Relaxed structures from a DFT study of a free-standing (001) film of 6 cation layers cut from polar orthorhombic (Pca21) ZrO2; polar axis c, with 2 NH3 taken up on each face per 27 Å² cell, faces named by its polarization as cut

They can include metastable forms, forms that only their symmetry keeps from distorting, and reference structures, such as a clean host or a free molecule. Many lattices were held, and may come from another functional. Learned potentials proposed many of the starting structures, and made any amorphous part.

A film (12 H, 4 N, 24 O and 12 Zr atoms), relaxed in r2SCAN+rVV10:
52
Lattice="5.0622 0 0 0 5.2732 0 0 0 32" pbc="T T F"
H 1.635 1.096 6.994
H 3.441 3.733 6.994
N 1.927 1.653 7.785
H 2.948 1.764 7.841
H 1.44 2.546 7.751
N 3.148 4.29 7.786
H 2.127 4.4 7.841
H 3.634 5.183 7.751
O 4.52 1.786 8.814
O 0.555 4.421 8.815
Zr 0.969 0.905 9.825
Zr 4.106 3.542 9.826
O 2.473 2.215 10.67
O 2.602 4.852 10.67
O 0.031 2.305 11.27
O 5.044 4.942 11.27
Zr 3.574 0.965 12.111
Zr 1.5 3.601 12.111
O 2.111 0.063 13.177
O 2.964 2.7 13.176
O 4.632 0.903 13.898
O 0.44 3.54 13.896
Zr 1.061 0.016 14.958
Zr 4.012 2.652 14.959
O 2.505 1.301 15.86
O 2.567 3.937 15.864
O 0.032 1.419 16.374
O 5.041 4.055 16.37
Zr 3.596 0.063 17.271
Zr 1.474 2.702 17.279
O 2.912 1.761 18.361
O 2.153 4.411 18.362
O 4.687 0.058 19.034
O 0.378 2.707 19.03
Zr 4.015 1.755 20.115
Zr 1.072 4.409 20.124
O 2.562 3.039 20.961
O 2.515 0.412 21.094
O 0.019 0.523 21.548
O 5.06 3.152 21.528
Zr 3.584 4.375 22.428
Zr 1.477 1.824 22.45
O 2.34 3.331 23.511
N 2.8 0.676 23.779
H 3.512 1.325 24.12
O 0.241 1.752 24.154
H 0.833 3.987 24.195
N 4.96 4.384 24.325
H 5.044 0.098 24.591
H 2.396 0.215 24.584
H 0.787 2.104 24.861
H 4.451 3.836 25.006

A film (12 H, 4 N, 24 O and 12 Zr atoms), relaxed in r2SCAN+rVV10:
52
Lattice="5.0622 0 0 0 5.2732 0 0 0 32.1" pbc="T T F"
H 1.613 1.089 7.001
H 3.416 3.726 7.001
N 1.905 1.648 7.79
H 2.926 1.761 7.845
H 1.418 2.541 7.752
N 3.124 4.285 7.791
H 2.103 4.397 7.847
H 3.611 5.178 7.753
O 4.499 1.786 8.822
O 0.532 4.422 8.822
Zr 0.947 0.905 9.833
Zr 4.084 3.541 9.834
O 2.452 2.213 10.68
O 2.58 4.85 10.681
O 0.008 2.306 11.278
O 5.024 4.942 11.279
Zr 3.553 0.963 12.122
Zr 1.478 3.6 12.123
O 2.1 0.053 13.193
O 2.934 2.691 13.191
O 4.621 0.91 13.905
O 0.411 3.547 13.903
Zr 1.041 0.016 14.97
Zr 3.992 2.652 14.971
O 2.486 1.297 15.877
O 2.544 3.931 15.884
O 0.008 1.421 16.385
O 5.023 4.056 16.378
Zr 3.577 0.057 17.287
Zr 1.451 2.698 17.297
O 2.846 1.718 18.395
O 2.174 4.372 18.4
O 4.714 0.089 19.017
O 0.32 2.743 19.033
Zr 3.992 1.751 20.121
Zr 1.058 4.406 20.144
O 2.542 3.031 20.982
O 2.512 0.406 21.146
O 0.002 0.525 21.517
O 5.047 3.132 21.558
Zr 1.468 1.813 22.419
Zr 3.609 4.381 22.522
O 2.363 3.228 23.538
N 2.576 0.58 23.885
H 0.773 4.047 23.921
O 4.959 4.446 24.057
N 0.18 1.817 24.43
H 3.04 1.262 24.466
H 4.465 2.464 24.528
H 2.131 5.205 24.522
H 5.005 0.829 24.595
H 0.877 2.122 25.099
